Relaxed point defects in SrBa8Ag6 (R-3)

Each is one defect in a periodic cell, named by the atoms that it adds and removes. Nearby atoms may have rearranged, and its site needn't be the most stable one. Unless it was free, the lattice is the bulk crystal's, which may come from another functional.

One Sr vacancy (Ag24Ba32Sr3, net moment 2.5 μB), relaxed in r2SCAN:
59
Lattice="0 12.112 6.4602 10.4893 -6.056 6.4602 10.4893 6.056 -6.4602" pbc="T T T"
Ba 10.489 6.056 -2.784
Ag 11.301 2.729 -2.027
Ag 7.203 7.017 -2.027
Ag 12.965 8.422 -2.027
Ba 7.833 2.783 -1.367
Ba 14.652 5.392 -1.367
Ba 8.983 9.993 -1.367
Sr 10.489 0 0
Sr 5.245 9.084 0
Ba 17.446 -0.731 1.312
Ba 1.133 3.425 1.312
Ba 12.888 15.474 1.312
Ba 6.731 -0.844 1.449
Ba 11.579 3.67 1.369
Ba 7.878 6.305 1.369
Ba 18.344 6.251 1.449
Ba 12.011 8.193 1.369
Ba 6.393 12.761 1.449
Ag 13.25 0.657 1.992
Ag 8.522 2.151 2.032
Ag 14.855 6.305 2.032
Ag 4.433 6.365 1.992
Ag 8.091 9.712 2.032
Ag 13.785 11.146 1.992
Ag 3.08 0.594 2.138
Ag 18.925 2.37 2.138
Ag 9.463 15.204 2.138
Ba 15.67 3.021 2.497
Ba 5.27 3.087 2.497
Ba 10.527 12.06 2.497
Ba 10.451 0.052 3.964
Ba 15.708 9.025 3.964
Ba 5.309 9.091 3.964
Ag 11.515 -3.092 4.322
Ag 2.054 9.742 4.322
Ag 17.899 11.518 4.322
Ag 12.888 2.4 4.428
Ag 6.124 5.807 4.428
Ag 12.456 9.961 4.428
Ag 7.194 0.966 4.468
Ag 16.546 5.747 4.468
Ag 7.729 11.455 4.468
Ba 14.585 -0.649 5.012
Ba 2.635 5.861 5.012
Ba 14.248 12.955 5.012
Ba 8.09 -3.362 5.148
Ba 8.968 3.919 5.091
Ba 13.101 5.807 5.091
Ba 9.399 8.442 5.091
Ba 19.845 8.687 5.148
Ba 3.532 12.843 5.148
Sr 5.245 3.028 6.46
Ba 11.996 2.119 7.827
Ba 6.327 6.72 7.827
Ba 13.145 9.329 7.827
Ag 8.014 3.69 8.487
Ag 13.776 5.095 8.487
Ag 9.678 9.383 8.487
Ba 10.489 6.056 9.245
